Cs2Au2Zr2PN3 (Fmm2)

This crystal was built from RbCuTiN2 (P-4m2; itself a randomly generated crystal) by replacing 25% of the N by P in an ordered pattern, then replacing Cu by Au, then replacing Ti by Zr, then replacing Rb by Cs.

Structure relaxed by PBEsol in the program VASP. Also run on that structure: the hybrid HSE06@PBE (GPAW). Relaxed separately: the machine-learned potential PET-OMAD-S.

Computing times, on virtual CPUs of a shared server
Method | k-points | One run
PBEsol (VASP) | 5×5×5 | not given
r2SCAN+rVV10 (VASP) | 5×5×5 | not given
HSE06@PBE (GPAW) | 3×3×3 | 6.3 min on 6 CPUs
PET-OMAD-S | n/a | under 1 s on 1 CPU
One run is the wall time to compute the 10-atom cell from scratch, at fixed geometry with those k-points, plus any analysis of its bands, orbitals and charges, which differs between methods.

A machine-learned potential finds that this structure, once disturbed, distorts and gains at least 44 meV per atom. The formation energy's elemental references include orthorhombic P.

The crystal is orthorhombic (Fmm2). Its primitive cell in POSCAR format:
Cs2Au2Zr2PN3
1.0
-3.5667 4.3878 0
-3.5667 -4.3878 0
3.5667 0 8.3903
P N Zr Au Cs
1 3 2 2 2
Direct
0.8797 0.8797 0.2594
0.5241 0.5241 0.5482
0.5947 0.0947 0.6893
0.0947 0.5947 0.6893
0.3009 0.7703 0.5712
0.7703 0.3009 0.5712
0.2103 0.2103 0.4136
0.7033 0.7033 0.4136
0.9646 0.9646 0.9221
0.4574 0.4574 0.9221

At 0 K, PET-OMAD-S finds it unstable, with imaginary vibration at the zone centre (down to 69i cm⁻¹).

Property | Method and value
Band gap (eV) | PBEsol gives 0.71, HSE06@PBE gives 1.24
Formation energy (eV/atom) | PBEsol gives −0.549, PET-OMAD-S gives −0.546
Volume per atom (Å³) | PBEsol gives 26.26, PET-OMAD-S gives 26.12
Harmonic-mean electron mass (m_e) | PBEsol gives 0.292
Harmonic-mean hole mass (m_e) | PBEsol gives 0.34

In PBEsol the gap is direct; the valence edge is mainly P p and Au d.